Relaxed surfaces of Sr2Rh3As3 (Immm)

Miller indices refer to the conventional cell with roughly a = 4.2 Å, b = 4.2 Å, c = 36.1 Å. A slab's termination, or an adsorbate's site, needn't be the most stable one. Unless it was free, the lattice is the bulk crystal's, which may come from another functional.

A (001) slab (6 As, 6 Rh and 4 Sr atoms), relaxed in r2SCAN with the first 7 atoms held:
16
Lattice="4.2016 0 0 0 4.2417 0 0 0 32.0275" pbc="T T F"
As 0 2.121 12.537
Rh 0 0 13.992
Rh 2.101 2.121 13.992
As 0 2.121 15.448
Sr 2.101 0 16.556
Rh 0 2.121 17.873
As 2.101 2.121 19.001
Sr 0 0 7.92
As 2.101 2.121 8.889
Rh 0 2.121 10.114
Sr 2.101 0 11.413
Sr 0 0 20.35
As 2.101 2.121 21.901
Rh 2.101 0 23.175
Rh 0 2.121 23.163
As 0 0 24.418

A (017) slab (24 As, 24 Rh and 16 Sr atoms), relaxed in r2SCAN with the first 24 atoms held:
64
Lattice="4.2016 0 0 2.1008 23.3824 0 0 0 29.4214" pbc="T T F"
As 2.101 18.682 11.998
Rh 4.202 17.81 12.714
Rh 2.101 1.063 12.752
As 4.202 10.995 12.825
Sr 4.202 21.02 12.821
As 4.202 0.095 13.547
As 2.101 3.454 13.532
Rh 4.202 13.466 13.54
Rh 4.202 2.486 14.327
Sr 4.202 5.911 14.258
As 4.202 15.937 14.254
Rh 4.202 9.121 14.365
As 2.101 8.249 15.081
Sr 2.101 11.485 15.167
Rh 2.101 14.812 15.178
Sr 2.101 18.139 15.189
As 2.101 21.375 15.275
Rh 2.101 3.756 16.029
Rh 4.202 20.503 15.991
Sr 2.101 0.331 16.099
As 4.202 13.688 16.102
As 4.202 2.788 16.824
As 2.101 6.147 16.809
Rh 4.202 16.159 16.817
As 4.202 10.319 7.845
Sr 2.101 12.674 8.572
As 2.101 15.877 8.706
Rh 2.101 9.591 8.886
Rh 4.202 15 9.258
Sr 4.202 18.189 9.526
As 4.202 8.406 9.57
Rh 4.202 21.737 9.94
As 2.101 20.703 10.207
As 2.101 0.718 10.292
Rh 4.202 10.831 10.353
Sr 4.202 3.091 10.932
Rh 4.202 6.423 10.94
As 4.202 13.279 10.972
Rh 2.101 23.197 11.15
As 2.101 5.447 11.251
Sr 2.101 8.729 11.933
Rh 2.101 12.152 11.887
Sr 2.101 15.436 11.922
As 4.202 18.607 17.44
Sr 4.202 8.642 17.525
Rh 4.202 5.116 17.58
Rh 4.202 11.827 17.72
As 2.101 10.896 18.42
Sr 2.101 14.156 18.447
Rh 2.101 17.436 18.391
Sr 2.101 20.845 18.561
Rh 2.101 6.386 19.192
Rh 4.202 23.187 19.212
As 4.202 0.737 19.291
As 4.202 16.33 19.325
Sr 2.101 3.067 19.393
Rh 4.202 18.681 19.866
As 4.202 5.486 20.04
As 2.101 8.902 20.198
Rh 4.202 7.852 20.401
Sr 4.202 11.478 20.873
Rh 4.202 14.753 21.143
Sr 2.101 17.094 21.57
As 2.101 13.839 21.691

A (015) slab (36 As, 36 Rh and 24 Sr atoms), relaxed in r2SCAN with the first 34 atoms held:
96
Lattice="8.4032 0 0 2.1008 20.9472 0 0 0 26.374" pbc="T T F"
Rh 2.101 1.074 11.358
Rh 6.302 1.074 11.358
As 4.202 13.207 11.613
As 8.403 13.207 11.613
Sr 2.101 4.358 11.889
Sr 6.302 4.358 11.889
As 2.101 20.766 12.095
As 6.302 20.766 12.095
Rh 2.101 12.127 12.247
Rh 6.302 12.127 12.247
As 2.101 7.54 12.48
As 6.302 7.54 12.48
Sr 2.101 15.521 12.714
Sr 6.302 15.521 12.714
Rh 4.202 6.568 13.052
Rh 8.403 6.568 13.052
Rh 4.202 2.147 13.187
Rh 8.403 2.147 13.187
Rh 2.101 18.674 13.322
Rh 6.302 18.674 13.322
Sr 4.202 9.721 13.66
Sr 8.403 9.721 13.66
As 4.202 17.701 13.894
As 8.403 17.701 13.894
Rh 4.202 13.115 14.127
Rh 8.403 13.115 14.127
As 4.202 4.476 14.279
As 8.403 4.476 14.279
Sr 4.202 20.884 14.485
Sr 8.403 20.884 14.485
As 2.101 12.034 14.761
As 6.302 12.034 14.761
Rh 2.101 3.221 15.016
Rh 6.302 3.221 15.016
As 4.201 10.738 8.058
As 8.404 10.747 8.069
Rh 8.402 19.707 8.095
Sr 6.302 1.928 8.227
Sr 2.101 1.662 8.336
As 2.162 18.919 8.394
As 6.236 18.926 8.388
As 2.101 5.009 8.701
As 6.303 5.232 8.717
Rh 2.101 10.109 8.924
Rh 6.303 10.117 8.927
Sr 2.131 13.199 8.955
Sr 6.273 13.202 8.955
Rh 4.235 4.189 9.122
Rh 8.37 4.188 9.122
As 4.205 15.822 9.17
Rh 2.024 16.681 9.208
Rh 6.384 16.688 9.197
Sr 4.198 7.556 9.613
Sr 8.407 7.562 9.606
Rh 6.416 20.892 9.677
Rh 10.39 20.89 9.678
As 8.403 15.478 9.823
As 4.181 2.337 10.649
As 8.423 2.335 10.648
Rh 4.202 10.995 10.619
Rh 8.404 10.984 10.633
Sr 4.203 18.674 10.79
Sr 8.401 18.6 10.883
As 2.105 9.882 11.24
As 6.3 9.885 11.242
As 4.204 15.356 15.132
As 8.399 15.36 15.134
Sr 2.103 6.641 15.491
Sr 6.301 6.568 15.584
As 4.222 1.958 15.725
As 8.383 1.959 15.726
Rh 2.1 14.258 15.741
Rh 6.302 14.246 15.755
As 2.101 9.764 16.551
Rh 4.088 4.35 16.697
Rh 8.517 4.352 16.696
Sr 2.097 17.68 16.768
Sr 6.306 17.686 16.761
Rh 4.12 8.554 17.177
Rh 8.48 8.56 17.166
As 6.299 9.419 17.204
Rh 0.034 0.106 17.252
Rh 4.168 0.106 17.252
Sr 4.231 12.039 17.419
Sr 8.373 12.042 17.419
Rh 4.201 15.124 17.447
Rh 8.403 15.133 17.45
As 4.201 20.01 17.657
As 8.403 20.233 17.673
Sr 6.302 2.633 18.038
As 4.268 6.315 17.986
As 8.342 6.323 17.98
Sr 2.101 2.366 18.147
Rh 2.102 5.534 18.279
As 2.1 14.494 18.305
As 6.303 14.504 18.316

A (116) slab (24 As, 24 Rh and 16 Sr atoms), relaxed in r2SCAN:
64
Lattice="5.9704 0 0 -0.085 20.1626 0 0 0 24.9408" pbc="T T F"
As -0.004 9.161 7.656
As 5.854 3.337 7.912
As 4.419 19.385 7.949
Sr 2.913 10.482 8.12
Sr 1.495 0.35 8.204
Rh 1.234 13.548 8.182
Sr 2.936 4.502 8.388
Sr 4.402 14.758 8.547
As 5.884 11.632 8.564
Rh 4.489 1.499 8.691
Rh 1.412 7.488 8.699
Rh 4.605 7.516 8.728
Rh 2.958 17.648 8.798
Rh 5.875 17.678 8.838
As 1.45 15.704 9.147
As 0.01 5.588 9.225
As 3.005 7.92 10.395
Rh 4.459 12.173 10.463
As 3.021 1.85 10.555
As 1.463 18.205 10.644
Sr 0.014 9.281 10.986
Sr 4.434 19.246 11.131
Sr 0.027 2.962 11.212
Rh 4.523 6.031 11.16
Rh 1.526 6.088 11.19
Sr 1.466 13.223 11.154
Rh 0.009 16.202 11.222
Rh 2.951 16.229 11.234
As 3.038 10.438 11.431
Rh 1.544 0.234 11.603
As 4.459 14.225 11.753
As 3.04 4.264 11.876
As 0.059 6.618 13.064
As 4.525 16.819 13.188
Rh 1.554 10.648 13.338
As 0.061 0.444 13.509
Sr 3.072 7.919 13.728
Rh 0.063 14.815 13.707
Rh 3.005 14.842 13.719
Rh 1.572 4.794 13.751
Rh 4.545 4.851 13.781
Sr 4.549 11.798 13.809
Sr 1.548 17.822 13.787
Sr 3.084 1.601 13.955
As 1.55 12.839 14.297
As 0.078 9.032 14.385
As 0.094 2.962 14.546
Rh 4.525 18.871 14.478
As 3.089 5.294 15.716
As 1.564 15.34 15.794
Rh 0.056 13.397 16.143
Rh 3.109 13.367 16.103
Rh 1.687 3.394 16.241
Rh 4.463 3.366 16.212
Rh 4.58 9.383 16.25
Sr 4.581 16.286 16.394
As 3.1 19.412 16.377
Sr 0.162 6.38 16.553
Sr 1.604 10.531 16.736
Sr 0.185 0.4 16.821
Rh 1.78 17.496 16.759
As 3.215 7.545 17.029
As 4.564 11.66 16.992
As 3.103 1.721 17.285

A (001) slab (6 As, 6 Rh and 4 Sr atoms), relaxed in RPBE with the first 8 atoms held:
16
Lattice="4.2816 0 0 0 4.3202 0 0 0 32.2694" pbc="T T F"
As 0 0 6.377
Rh 2.141 0 7.628
Rh 0 2.16 7.634
As 2.141 2.16 8.895
Sr 0 0 10.542
As 2.141 2.16 11.895
Rh 0 2.16 12.999
Sr 2.141 0 14.353
As 0 2.16 15.458
Rh 0 0 16.922
Rh 2.141 2.16 16.937
As 0 2.16 18.385
Sr 2.141 0 19.522
Rh 0 2.16 20.851
As 2.141 2.16 22.085
Sr 0 0 23.045

A (001) slab (6 As, 6 Rh and 4 Sr atoms), relaxed in RPBE with the first 8 atoms held:
16
Lattice="4.2816 0 0 0 4.3202 0 0 0 32.2694" pbc="T T F"
Sr 0 0 6.718
As 2.141 2.16 7.684
Rh 0 2.16 8.911
Sr 2.141 0 10.261
As 0 2.16 11.371
Rh 0 0 12.839
Rh 2.141 2.16 12.839
As 0 2.16 14.306
Sr 2.141 0 15.411
Rh 0 2.16 16.765
As 2.141 2.16 17.837
Sr 0 0 19.308
As 2.141 2.16 20.952
Rh 2.141 0 22.217
Rh 0 2.16 22.216
As 0 0 23.467

A (001) slab with CO added as an adsorbate (12 As, 1 C, 1 O, 12 Rh and 8 Sr atoms), relaxed in RPBE with the first 16 atoms held:
34
Lattice="4.2816 4.3202 0 -4.2816 4.3202 0 0 0 32.2694" pbc="T T F"
As 0 0 6.377
As 0 4.32 6.377
Rh 0 2.16 7.634
Rh -2.141 4.32 7.628
Rh 2.141 4.32 7.628
Rh 0 6.48 7.634
As -2.141 2.16 8.895
As 2.141 2.16 8.895
Sr 0 0 10.542
Sr 0 4.32 10.542
As -2.141 2.16 11.895
As 2.141 2.16 11.895
Rh 0 2.16 12.999
Rh 0 6.48 12.999
Sr -2.141 4.32 14.353
Sr 2.141 4.32 14.353
As 0.002 2.16 15.459
As -0.001 6.48 15.458
Rh -2.14 2.16 16.934
Rh 2.14 2.16 16.94
Rh -0.004 4.319 16.923
Rh 4.277 4.321 16.923
As -0.02 2.16 18.386
As 0.019 6.48 18.384
Sr -2.156 4.337 19.519
Sr 2.126 4.304 19.519
Rh 0.001 2.16 20.864
Rh -0.088 6.48 20.853
As 2.103 6.48 21.913
As 2.1 2.16 22.192
Sr -0.045 4.334 23.252
Sr 4.237 4.306 23.252
C -2.126 2.16 24.051
O 1.054 6.48 24.672

A (001) slab with CO added as an adsorbate (12 As, 1 C, 1 O, 12 Rh and 8 Sr atoms), relaxed in RPBE with the first 16 atoms held:
34
Lattice="4.2816 4.3202 0 -4.2816 4.3202 0 0 0 32.2694" pbc="T T F"
As 0 0 6.377
As 0 4.32 6.377
Rh 0 2.16 7.634
Rh -2.141 4.32 7.628
Rh 2.141 4.32 7.628
Rh 0 6.48 7.634
As -2.141 2.16 8.895
As 2.141 2.16 8.895
Sr 0 0 10.542
Sr 0 4.32 10.542
As -2.141 2.16 11.895
As 2.141 2.16 11.895
Rh 0 2.16 12.999
Rh 0 6.48 12.999
Sr -2.141 4.32 14.353
Sr 2.141 4.32 14.353
As 0 2.16 15.459
As 0 6.48 15.459
Rh 0 0 16.922
Rh -2.14 2.159 16.933
Rh 2.142 2.161 16.933
Rh 0.004 4.32 16.924
As 0.001 2.159 18.385
As 0.001 6.481 18.384
Sr -2.138 4.32 19.507
Sr 2.144 4.32 19.521
Rh 0.004 2.163 20.856
Rh 0.004 6.477 20.854
As -2.139 2.181 22.067
As -2.137 6.46 22.066
Sr -0.013 4.322 23.092
Sr 4.276 4.32 23.052
C -1.978 4.405 24.958
O -2.982 4.428 25.581

A (001) slab with CO added as an adsorbate (12 As, 1 C, 1 O, 12 Rh and 8 Sr atoms), relaxed in RPBE with the first 16 atoms held:
34
Lattice="4.2816 4.3202 0 -4.2816 4.3202 0 0 0 32.2694" pbc="T T F"
As 0 0 6.377
As 0 4.32 6.377
Rh 0 2.16 7.634
Rh -2.141 4.32 7.628
Rh 2.141 4.32 7.628
Rh 0 6.48 7.634
As -2.141 2.16 8.895
As 2.141 2.16 8.895
Sr 0 0 10.542
Sr 0 4.32 10.542
As -2.141 2.16 11.895
As 2.141 2.16 11.895
Rh 0 2.16 12.999
Rh 0 6.48 12.999
Sr -2.141 4.32 14.353
Sr 2.141 4.32 14.353
As 0 2.16 15.459
As 0 6.48 15.459
Rh 0 0 16.924
Rh -2.141 2.16 16.934
Rh 2.141 2.16 16.934
Rh 0 4.32 16.918
As 0 2.16 18.382
As 0 6.48 18.382
Sr -2.137 4.32 19.518
Sr 2.137 4.32 19.518
Rh 0 2.151 20.849
Rh 0 6.49 20.849
As -2.141 2.16 22.073
As 2.141 2.16 22.073
Sr 0 4.32 23.036
Sr 0 0 23.084
C 0 0 25.964
O 0 0 27.118
